Relaxed surfaces of CsIn3O5 (Pnma)

Miller indices refer to the conventional cell with roughly a = 10.2 Å, b = 3.4 Å, c = 16.6 Å. A slab's termination, or an adsorbate's site, needn't be the most stable one. Unless it was free, the lattice is the bulk crystal's, which may come from another functional.

A (101) slab (4 Cs, 12 In and 20 O atoms), relaxed in r2SCAN:
36
Lattice="3.358 0 0 0 19.4028 0 0 0 23.5474" pbc="T T F"
O 0.839 9.49 7.976
Cs 2.518 2.97 8.443
O 0.839 16.878 8.54
Cs 0.839 12.292 8.641
In 2.518 18.188 8.829
In 2.518 8.852 8.917
O 0.839 0.17 9.087
O 2.518 6.799 9.3
O 2.518 10.551 10.315
O 0.839 4.068 10.413
In 0.839 6.254 10.54
O 2.518 14.653 10.464
In 0.839 15.982 10.478
O 2.518 17.594 10.891
In 0.839 0.441 11.236
O 2.518 1.589 11.374
O 0.839 8.186 11.531
In 0.839 10.309 11.673
In 2.518 3.751 11.874
O 2.518 5.874 12.017
O 0.839 12.472 12.174
In 2.518 13.619 12.311
O 0.839 15.869 12.656
In 2.518 7.806 13.008
O 2.518 9.993 13.134
In 2.518 17.481 13.069
O 0.839 18.81 13.083
O 0.839 3.509 13.232
O 0.839 7.261 14.248
O 2.518 13.891 14.46
In 0.839 5.209 14.631
In 0.839 15.275 14.719
Cs 2.518 1.768 14.907
O 2.518 16.585 15.007
Cs 0.839 11.091 15.105
O 2.518 4.57 15.571

A (101) slab with H2O added as an adsorbate (8 Cs, 2 H, 24 In and 41 O atoms), relaxed in r2SCAN with the first 38 atoms held:
75
Lattice="6.716 0 0 0 19.4028 0 0 0 23.5474" pbc="T T F"
O 0.839 9.49 6.726
O 4.197 9.49 6.726
Cs 2.518 2.97 7.193
Cs 5.876 2.97 7.193
O 0.839 16.878 7.29
O 4.197 16.878 7.29
Cs 0.839 12.292 7.391
Cs 4.197 12.292 7.391
In 2.518 18.188 7.579
In 5.876 18.188 7.579
In 2.518 8.852 7.667
In 5.876 8.852 7.667
O 0.839 0.17 7.837
O 4.197 0.17 7.837
O 2.518 6.799 8.05
O 5.876 6.799 8.05
O 2.518 10.551 9.065
O 5.876 10.551 9.065
O 0.839 4.068 9.163
O 4.197 4.068 9.163
O 2.518 14.653 9.214
O 5.876 14.653 9.214
In 0.839 15.982 9.228
In 4.197 15.982 9.228
In 0.839 6.254 9.29
In 4.197 6.254 9.29
O 2.518 17.594 9.641
O 5.876 17.594 9.641
In 0.839 0.441 9.986
In 4.197 0.441 9.986
O 2.518 1.589 10.124
O 5.876 1.589 10.124
O 0.839 8.186 10.281
O 4.197 8.186 10.281
In 0.839 10.309 10.423
In 4.197 10.309 10.423
In 2.518 3.751 10.624
In 5.876 3.751 10.624
O 2.526 5.876 10.785
O 5.868 5.871 10.793
O 0.842 12.483 10.753
O 4.195 12.468 10.88
In 2.508 13.597 11.05
In 5.887 13.59 11.049
O 0.841 15.922 11.401
O 4.195 15.941 11.4
In 2.522 7.822 11.712
In 5.874 7.833 11.704
In 2.517 17.513 11.823
In 5.879 17.467 11.804
O 0.827 18.832 11.831
O 4.21 18.834 11.832
O 2.513 9.956 11.89
O 5.882 9.966 11.888
O 0.85 3.515 11.995
O 4.188 3.508 11.993
O 0.83 7.256 12.984
O 4.209 7.268 13.011
O 2.53 13.962 13.156
O 5.865 13.964 13.153
In 0.821 5.202 13.348
In 4.225 5.19 13.342
Cs 5.877 1.507 13.394
In 0.841 15.297 13.454
In 4.196 15.334 13.451
Cs 4.19 11.417 13.822
O 2.511 16.632 13.769
O 5.884 16.63 13.771
Cs 2.517 2.046 14.116
O 5.879 4.57 14.336
H 4.149 8.091 14.301
O 2.524 4.759 14.367
Cs 0.836 9.59 14.468
O 4.106 8.677 15.151
H 4.075 8.027 15.858

A (101) slab with NH3 added as an adsorbate (8 Cs, 3 H, 24 In, 1 N and 40 O atoms), relaxed in r2SCAN with the first 38 atoms held:
76
Lattice="6.716 0 0 0 19.4028 0 0 0 23.5474" pbc="T T F"
O 0.839 9.49 6.726
O 4.197 9.49 6.726
Cs 2.518 2.97 7.193
Cs 5.876 2.97 7.193
O 0.839 16.878 7.29
O 4.197 16.878 7.29
Cs 0.839 12.292 7.391
Cs 4.197 12.292 7.391
In 2.518 18.188 7.579
In 5.876 18.188 7.579
In 2.518 8.852 7.667
In 5.876 8.852 7.667
O 0.839 0.17 7.837
O 4.197 0.17 7.837
O 2.518 6.799 8.05
O 5.876 6.799 8.05
O 2.518 10.551 9.065
O 5.876 10.551 9.065
O 0.839 4.068 9.163
O 4.197 4.068 9.163
O 2.518 14.653 9.214
O 5.876 14.653 9.214
In 0.839 15.982 9.228
In 4.197 15.982 9.228
In 0.839 6.254 9.29
In 4.197 6.254 9.29
O 2.518 17.594 9.641
O 5.876 17.594 9.641
In 0.839 0.441 9.986
In 4.197 0.441 9.986
O 2.518 1.589 10.124
O 5.876 1.589 10.124
O 0.839 8.186 10.281
O 4.197 8.186 10.281
In 0.839 10.309 10.423
In 4.197 10.309 10.423
In 2.518 3.751 10.624
In 5.876 3.751 10.624
O 2.52 5.876 10.781
O 5.877 5.869 10.788
O 0.841 12.483 10.76
O 4.192 12.466 10.897
In 2.506 13.602 11.051
In 5.885 13.59 11.051
O 0.84 15.907 11.402
O 4.195 15.928 11.401
In 2.531 7.819 11.723
In 5.872 7.832 11.707
In 2.517 17.509 11.826
In 5.878 17.46 11.804
O 0.825 18.822 11.826
O 4.211 18.824 11.829
O 2.509 9.962 11.893
O 5.874 9.976 11.886
O 0.854 3.522 12
O 4.185 3.518 12
O 0.832 7.281 12.998
O 4.224 7.273 12.989
O 2.529 13.945 13.166
O 5.861 13.946 13.163
In 0.816 5.222 13.339
In 4.233 5.215 13.338
Cs 5.876 1.51 13.386
In 0.839 15.284 13.457
In 4.195 15.323 13.454
Cs 4.153 11.373 13.811
O 2.509 16.619 13.767
O 5.883 16.618 13.77
Cs 2.517 2.129 14.201
O 5.883 4.565 14.33
O 2.523 4.832 14.381
Cs 0.8 9.707 14.385
H 3.815 7.927 14.679
N 3.365 8.173 15.577
H 2.762 7.365 15.731
H 4.084 8.079 16.288

A (101) slab (8 Cs, 24 In and 40 O atoms), relaxed in r2SCAN with the first 38 atoms held:
72
Lattice="6.716 0 0 0 19.4028 0 0 0 23.5474" pbc="T T F"
O 0.839 9.49 6.726
O 4.197 9.49 6.726
Cs 2.518 2.97 7.193
Cs 5.876 2.97 7.193
O 0.839 16.878 7.29
O 4.197 16.878 7.29
Cs 0.839 12.292 7.391
Cs 4.197 12.292 7.391
In 2.518 18.188 7.579
In 5.876 18.188 7.579
In 2.518 8.852 7.667
In 5.876 8.852 7.667
O 0.839 0.17 7.837
O 4.197 0.17 7.837
O 2.518 6.799 8.05
O 5.876 6.799 8.05
O 2.518 10.551 9.065
O 5.876 10.551 9.065
O 0.839 4.068 9.163
O 4.197 4.068 9.163
O 2.518 14.653 9.214
O 5.876 14.653 9.214
In 0.839 15.982 9.228
In 4.197 15.982 9.228
In 0.839 6.254 9.29
In 4.197 6.254 9.29
O 2.518 17.594 9.641
O 5.876 17.594 9.641
In 0.839 0.441 9.986
In 4.197 0.441 9.986
O 2.518 1.589 10.124
O 5.876 1.589 10.124
O 0.839 8.186 10.281
O 4.197 8.186 10.281
In 0.839 10.309 10.423
In 4.197 10.309 10.423
In 2.518 3.751 10.624
In 5.876 3.751 10.624
O 2.519 5.876 10.769
O 5.874 5.869 10.776
O 4.196 12.484 10.771
O 0.842 12.467 10.913
In 2.531 13.607 11.053
In 5.865 13.602 11.052
O 0.841 15.92 11.402
O 4.197 15.896 11.403
In 2.5 7.807 11.724
In 5.894 7.817 11.714
In 2.52 17.509 11.824
In 5.874 17.462 11.805
O 0.825 18.82 11.827
O 4.21 18.818 11.825
O 2.526 9.961 11.9
O 5.87 9.972 11.896
O 0.85 3.529 11.999
O 4.186 3.515 11.994
O 0.827 7.28 13
O 4.207 7.262 12.988
O 2.504 13.944 13.171
O 5.892 13.945 13.169
Cs 5.877 1.532 13.388
In 0.817 5.227 13.365
In 4.224 5.202 13.353
In 0.842 15.328 13.457
In 4.196 15.285 13.46
Cs 0.84 11.417 13.771
O 2.528 16.621 13.767
O 5.867 16.617 13.77
Cs 2.514 2.082 14.179
O 5.878 4.56 14.336
Cs 4.197 9.641 14.328
O 2.522 4.76 14.371

A (101) slab with H2O added as an adsorbate (8 Cs, 2 H, 24 In and 41 O atoms), relaxed in HSE06+D4 with the first 38 atoms held:
75
Lattice="6.716 0 0 0 19.4028 0 0 0 23.5474" pbc="T T F"
O 0.839 9.49 6.726
O 4.197 9.49 6.726
Cs 2.518 2.97 7.193
Cs 5.876 2.97 7.193
O 0.839 16.878 7.29
O 4.197 16.878 7.29
Cs 0.839 12.292 7.391
Cs 4.197 12.292 7.391
In 2.518 18.188 7.579
In 5.876 18.188 7.579
In 2.518 8.852 7.667
In 5.876 8.852 7.667
O 0.839 0.17 7.837
O 4.197 0.17 7.837
O 2.518 6.799 8.05
O 5.876 6.799 8.05
O 2.518 10.551 9.065
O 5.876 10.551 9.065
O 0.839 4.068 9.163
O 4.197 4.068 9.163
O 2.518 14.653 9.214
O 5.876 14.653 9.214
In 0.839 15.982 9.228
In 4.197 15.982 9.228
In 0.839 6.254 9.29
In 4.197 6.254 9.29
O 2.518 17.594 9.641
O 5.876 17.594 9.641
In 0.839 0.441 9.986
In 4.197 0.441 9.986
O 2.518 1.589 10.124
O 5.876 1.589 10.124
O 0.839 8.186 10.281
O 4.197 8.186 10.281
In 0.839 10.309 10.423
In 4.197 10.309 10.423
In 2.518 3.751 10.624
In 5.876 3.751 10.624
O 4.196 12.472 10.735
O 2.512 5.875 10.768
O 5.884 5.87 10.776
O 0.841 12.458 10.859
In 2.529 13.568 11.012
In 5.866 13.562 11.011
O 0.841 15.97 11.371
O 4.197 15.951 11.373
In 2.515 7.82 11.686
In 5.881 7.83 11.679
In 2.52 17.522 11.803
In 5.874 17.473 11.783
O 0.825 18.831 11.81
O 4.212 18.829 11.808
O 2.523 9.946 11.873
O 5.873 9.956 11.871
O 0.848 3.524 11.98
O 4.188 3.533 11.981
O 4.208 7.257 12.948
O 0.83 7.262 12.972
O 2.507 13.97 13.092
O 5.889 13.97 13.088
In 0.813 5.202 13.312
In 4.22 5.218 13.32
Cs 5.878 1.517 13.354
In 0.842 15.332 13.387
In 4.196 15.294 13.39
O 2.527 16.612 13.72
O 5.869 16.608 13.724
Cs 0.84 11.417 13.785
Cs 2.522 2.102 14.131
H 0.872 8.08 14.249
O 5.875 4.6 14.297
O 2.515 4.78 14.321
Cs 4.197 9.567 14.427
O 0.903 8.665 15.096
H 0.924 8.024 15.808

A (101) slab (8 Cs, 24 In and 40 O atoms), relaxed in HSE06+D4 with the first 38 atoms held:
72
Lattice="6.716 0 0 0 19.4028 0 0 0 23.5474" pbc="T T F"
O 0.839 9.49 6.726
O 4.197 9.49 6.726
Cs 2.518 2.97 7.193
Cs 5.876 2.97 7.193
O 0.839 16.878 7.29
O 4.197 16.878 7.29
Cs 0.839 12.292 7.391
Cs 4.197 12.292 7.391
In 2.518 18.188 7.579
In 5.876 18.188 7.579
In 2.518 8.852 7.667
In 5.876 8.852 7.667
O 0.839 0.17 7.837
O 4.197 0.17 7.837
O 2.518 6.799 8.05
O 5.876 6.799 8.05
O 2.518 10.551 9.065
O 5.876 10.551 9.065
O 0.839 4.068 9.163
O 4.197 4.068 9.163
O 2.518 14.653 9.214
O 5.876 14.653 9.214
In 0.839 15.982 9.228
In 4.197 15.982 9.228
In 0.839 6.254 9.29
In 4.197 6.254 9.29
O 2.518 17.594 9.641
O 5.876 17.594 9.641
In 0.839 0.441 9.986
In 4.197 0.441 9.986
O 2.518 1.589 10.124
O 5.876 1.589 10.124
O 0.839 8.186 10.281
O 4.197 8.186 10.281
In 0.839 10.309 10.423
In 4.197 10.309 10.423
In 2.518 3.751 10.624
In 5.876 3.751 10.624
O 2.52 5.875 10.753
O 5.875 5.87 10.761
O 4.196 12.474 10.752
O 0.841 12.458 10.888
In 2.53 13.577 11.015
In 5.865 13.572 11.014
O 4.198 15.929 11.373
O 0.84 15.952 11.372
In 2.499 7.804 11.698
In 5.894 7.815 11.687
In 2.52 17.521 11.803
In 5.874 17.473 11.784
O 0.824 18.82 11.807
O 4.212 18.817 11.804
O 2.523 9.954 11.886
O 5.871 9.965 11.883
O 0.85 3.545 11.984
O 4.188 3.535 11.981
O 0.828 7.273 12.958
O 4.209 7.266 12.956
O 2.504 13.953 13.105
O 5.892 13.953 13.102
In 0.815 5.241 13.334
In 4.226 5.22 13.323
Cs 5.874 1.554 13.355
In 0.841 15.327 13.391
In 4.196 15.285 13.394
Cs 0.84 11.411 13.734
O 2.527 16.602 13.718
O 5.868 16.597 13.723
Cs 2.512 2.139 14.185
O 5.877 4.584 14.294
O 2.523 4.786 14.326
Cs 4.197 9.642 14.272

A (101) slab with NH3 added as an adsorbate (8 Cs, 3 H, 24 In, 1 N and 40 O atoms), relaxed in HSE06+D4 with the first 38 atoms held:
76
Lattice="6.716 0 0 0 19.4028 0 0 0 23.5474" pbc="T T F"
O 0.839 9.49 6.726
O 4.197 9.49 6.726
Cs 2.518 2.97 7.193
Cs 5.876 2.97 7.193
O 0.839 16.878 7.29
O 4.197 16.878 7.29
Cs 0.839 12.292 7.391
Cs 4.197 12.292 7.391
In 2.518 18.188 7.579
In 5.876 18.188 7.579
In 2.518 8.852 7.667
In 5.876 8.852 7.667
O 0.839 0.17 7.837
O 4.197 0.17 7.837
O 2.518 6.799 8.05
O 5.876 6.799 8.05
O 2.518 10.551 9.065
O 5.876 10.551 9.065
O 0.839 4.068 9.163
O 4.197 4.068 9.163
O 2.518 14.653 9.214
O 5.876 14.653 9.214
In 0.839 15.982 9.228
In 4.197 15.982 9.228
In 0.839 6.254 9.29
In 4.197 6.254 9.29
O 2.518 17.594 9.641
O 5.876 17.594 9.641
In 0.839 0.441 9.986
In 4.197 0.441 9.986
O 2.518 1.589 10.124
O 5.876 1.589 10.124
O 0.839 8.186 10.281
O 4.197 8.186 10.281
In 0.839 10.309 10.423
In 4.197 10.309 10.423
In 2.518 3.751 10.624
In 5.876 3.751 10.624
O 4.197 12.472 10.746
O 2.518 5.875 10.764
O 5.876 5.869 10.772
O 0.844 12.457 10.873
In 2.531 13.573 11.012
In 5.868 13.563 11.012
O 4.197 15.939 11.373
O 0.842 15.96 11.371
In 2.506 7.816 11.695
In 5.884 7.828 11.684
In 2.52 17.521 11.804
In 5.874 17.47 11.783
O 0.824 18.825 11.808
O 4.213 18.823 11.805
O 2.525 9.954 11.876
O 5.88 9.966 11.871
O 0.85 3.532 11.983
O 4.185 3.54 11.984
O 0.819 7.264 12.951
O 4.205 7.283 12.961
O 2.507 13.956 13.098
O 5.892 13.957 13.095
In 0.805 5.222 13.308
In 4.221 5.237 13.311
Cs 5.877 1.525 13.353
In 0.842 15.325 13.388
In 4.198 15.286 13.391
O 2.527 16.603 13.718
O 5.869 16.599 13.722
Cs 0.878 11.386 13.773
Cs 2.522 2.159 14.182
O 5.869 4.598 14.29
O 2.514 4.832 14.329
Cs 4.222 9.714 14.32
H 1.204 7.95 14.591
N 1.606 8.257 15.495
H 2.215 7.479 15.738
H 0.857 8.204 16.175
